Relaxed point defects in Si2As2H7 (P-1)

Each is one defect in a periodic cell, named by the atoms that it adds and removes. Nearby atoms may have rearranged, and its site needn't be the most stable one. Unless it was free, the lattice is the bulk crystal's, which may come from another functional.

One Si vacancy (As16H56Si15), relaxed in r2SCAN:
87
Lattice="0.8649 10.2691 0.3953 -7.2013 25.705 0.8151 -1.3014 12.1064 15.3412" pbc="T T T"
H -3.446 15.387 0.631
H -2.505 11.921 0.859
H -5.783 27.284 1.355
Si -2.608 21.125 1.635
H -5.407 32.474 1.555
Si -6.788 26.257 1.744
H -0.321 6.461 1.836
H 0.145 11.526 1.985
Si -6.403 31.451 1.979
H -3.768 21.783 2.295
H -2.354 16.311 2.48
As -1.465 19.67 3.129
H -3.406 14.567 3.246
As -1.955 15.011 3.157
As -5.706 24.743 3.223
As -5.289 29.945 3.44
H -2.773 18.99 3.508
H -6.601 29.241 3.751
H -6.177 34.374 3.971
H -1.189 11.667 4.217
H -5.064 21.856 4.687
H -4.493 26.916 4.797
As -1.623 21.253 5.017
H -0.737 16.829 5.084
As -5.819 26.264 5.165
As -2.046 16.102 5.359
As -5.48 31.384 5.436
H -0.159 8.894 5.49
H 0.288 13.867 5.692
H -3.899 19.11 5.761
H -3.492 24.162 6.01
Si -1.32 9.57 6.122
Si -0.856 14.397 6.477
Si -4.714 24.751 6.614
H -1.78 13.273 6.777
Si -4.262 29.89 6.813
H -5.657 23.653 6.942
H -1.404 18.806 6.996
H -5.138 28.739 7.145
H -0.854 10.368 7.287
H -0.357 14.962 7.757
H -4.354 25.463 7.869
H -3.892 30.592 8.072
H -3.723 17.538 8.501
H -3.347 22.66 8.693
H -7.225 32.883 8.997
H -6.625 38.035 9.068
H -2.441 19.361 9.436
H -2.036 24.487 9.577
H -6.206 29.568 9.646
Si -3.356 18.239 9.76
H -5.834 34.676 9.823
Si -2.943 23.368 9.937
Si -6.768 33.593 10.222
Si -6.265 38.715 10.339
H -4.147 23.93 10.599
H -3.714 29.063 10.788
H -7.937 34.206 10.902
H -7.488 39.261 10.979
As -2.202 16.725 11.169
As -1.753 21.862 11.325
As -5.992 26.91 11.334
As -5.591 32.073 11.607
H -3.048 21.143 11.68
H -2.635 26.263 11.871
H -6.887 31.35 11.944
H -6.434 36.462 12.039
H -1.487 13.753 12.584
H -1.15 18.903 12.847
H -4.902 29.042 13.052
As -2.438 18.157 13.165
As -1.928 23.316 13.311
H -4.507 34.257 13.257
As -5.792 33.518 13.597
As -5.365 38.618 13.716
H -3.963 26.165 14.102
H -3.437 31.433 14.394
H -7.734 36.553 14.482
Si -1.271 16.688 14.622
Si -5.153 26.79 14.732
Si -0.789 21.81 14.753
H -7.332 41.717 14.758
H -2.232 15.634 15.048
Si -4.605 32.07 15.062
H -1.774 20.77 15.161
H -5.54 30.982 15.464
H -5.261 35.994 15.484
